Relaxed surfaces of KLaO2 (R-3m)

Miller indices refer to the conventional cell with roughly a = 3.7 Å, c = 18.6 Å. A slab's termination, or an adsorbate's site, needn't be the most stable one. Unless it was free, the lattice is the bulk crystal's, which may come from another functional.

A (10-14) slab (6 K, 6 La and 12 O atoms), relaxed in r2SCAN+rVV10:
24
Lattice="3.7044 0 0 0 7.503 0 0 0 29.2064" pbc="T T F"
K 1.852 2.063 7.937
O 0 4.257 8.011
La 1.852 5.718 8.082
O 0 7.368 8.239
O 1.852 5.999 10.399
La 0 0.132 10.614
K 0 3.85 10.681
O 1.852 1.698 10.84
O 0 0.32 13.085
La 1.852 1.913 13.29
K 1.852 5.679 13.269
O 0 3.519 13.486
O 1.852 2.155 15.72
La 0 3.761 15.916
K 0 7.498 15.938
O 1.852 5.354 16.121
O 0 3.976 18.366
K 1.852 1.824 18.526
La 1.852 5.542 18.593
O 0 7.178 18.807
O 1.852 5.809 20.968
La 0 7.459 21.124
O 1.852 1.417 21.195
K 0 3.611 21.269

A (10-17) slab (14 K, 14 La and 28 O atoms), relaxed in r2SCAN+rVV10:
56
Lattice="7.4087 0 0 -1.8522 9.6969 0 0 0 29.9154" pbc="T T F"
K 5.551 9.298 7.769
O -0.115 7.584 8.639
O 3.821 7.582 8.649
La 1.854 6.099 8.87
La 5.561 5.944 9.052
O 0.071 4.577 9.279
O 3.637 4.588 9.286
K 5.504 2.533 9.877
K 1.883 2.601 9.863
O -0.009 0.486 10.492
O 3.715 0.502 10.691
La 0.013 8.626 10.788
La 3.697 8.606 10.809
O 1.847 6.992 11.03
O 5.566 6.969 11.152
K 0.053 4.993 11.958
K 3.655 4.985 11.961
O 1.851 2.931 12.697
O 5.558 2.938 12.653
La 3.704 1.331 12.937
La 0 1.355 12.884
O -0.02 9.449 13.125
O 3.725 9.446 13.145
K 1.839 7.442 13.923
K 5.571 7.452 13.91
O 0.017 5.422 14.749
O 3.686 5.404 14.695
La 5.557 3.836 14.931
La 1.852 3.802 14.985
O -0.017 2.217 15.167
O 3.722 2.234 15.22
K 1.838 0.186 16.005
K 5.57 0.196 15.992
O 1.831 7.89 16.77
O 5.576 7.886 16.791
La 0 6.283 17.031
La 3.704 6.307 16.979
O 5.558 4.707 17.218
O 1.851 4.7 17.262
K -0.053 2.645 17.958
K 3.754 2.653 17.955
O 1.843 0.669 18.763
O 5.562 0.646 18.885
La 1.86 8.729 19.107
La 5.543 8.709 19.127
O 3.693 7.136 19.225
O 0.009 7.152 19.424
K 1.905 5.105 20.038
K 5.526 5.037 20.052
O 3.772 3.05 20.63
O -0.071 3.061 20.636
La 1.848 1.694 20.863
La 5.555 1.539 21.045
O 0.115 0.054 21.277
O 3.588 0.056 21.266
K 0.006 8.037 22.146

A (0001) slab (6 K, 6 La and 12 O atoms), relaxed in r2SCAN+rVV10:
24
Lattice="3.7044 0 0 0 6.4161 0 0 0 34.1328" pbc="T T F"
K 0 0.196 8.124
O 1.852 5.494 9.608
O 0 2.038 9.845
La 0 4.249 10.761
La 1.852 1.067 11.058
O 1.852 3.284 12.051
O 0 6.328 12.153
K 0 2.174 14.01
K 1.852 5.294 13.961
O 1.852 1.076 15.858
O 0 4.273 15.874
La 0 0 17.066
La 1.852 3.208 17.066
O 0 2.143 18.258
O 1.852 5.34 18.274
K 0 4.243 20.123
K 1.852 1.123 20.172
O 0 0.088 21.98
O 1.852 3.132 22.082
La 1.852 5.349 23.075
La 0 2.167 23.372
O 0 4.378 24.288
O 1.852 0.922 24.524
K 0 6.22 26.009

A (10-14) slab (8 K, 8 La and 16 O atoms), relaxed in r2SCAN+rVV10 with the first 8 atoms held:
32
Lattice="3.7044 0 0 0 7.503 0 0 0 34.4777" pbc="T T F"
O 1.852 2.155 15.727
K 0 0 15.921
La 0 3.751 15.921
O 1.852 5.348 16.115
O 0 3.984 18.363
K 1.852 1.829 18.557
La 1.852 5.58 18.557
O 0 7.177 18.751
K 1.852 2.072 7.938
O 0 4.264 8.008
La 1.852 5.726 8.078
O 0 7.374 8.236
O 1.852 6.004 10.398
La 0 0.136 10.612
K 0 3.857 10.678
O 1.852 1.703 10.838
O 0 0.324 13.082
La 1.852 1.918 13.287
K 1.852 5.68 13.271
O 0 3.518 13.483
O 1.852 5.814 20.995
K 0 3.652 21.207
La 0 7.414 21.191
O 1.852 1.504 21.395
O 0 0.126 23.64
K 1.852 5.475 23.8
La 1.852 1.693 23.866
O 0 3.328 24.08
O 1.852 1.957 26.242
La 0 3.606 26.4
O 1.852 5.067 26.47
K 0 7.26 26.54
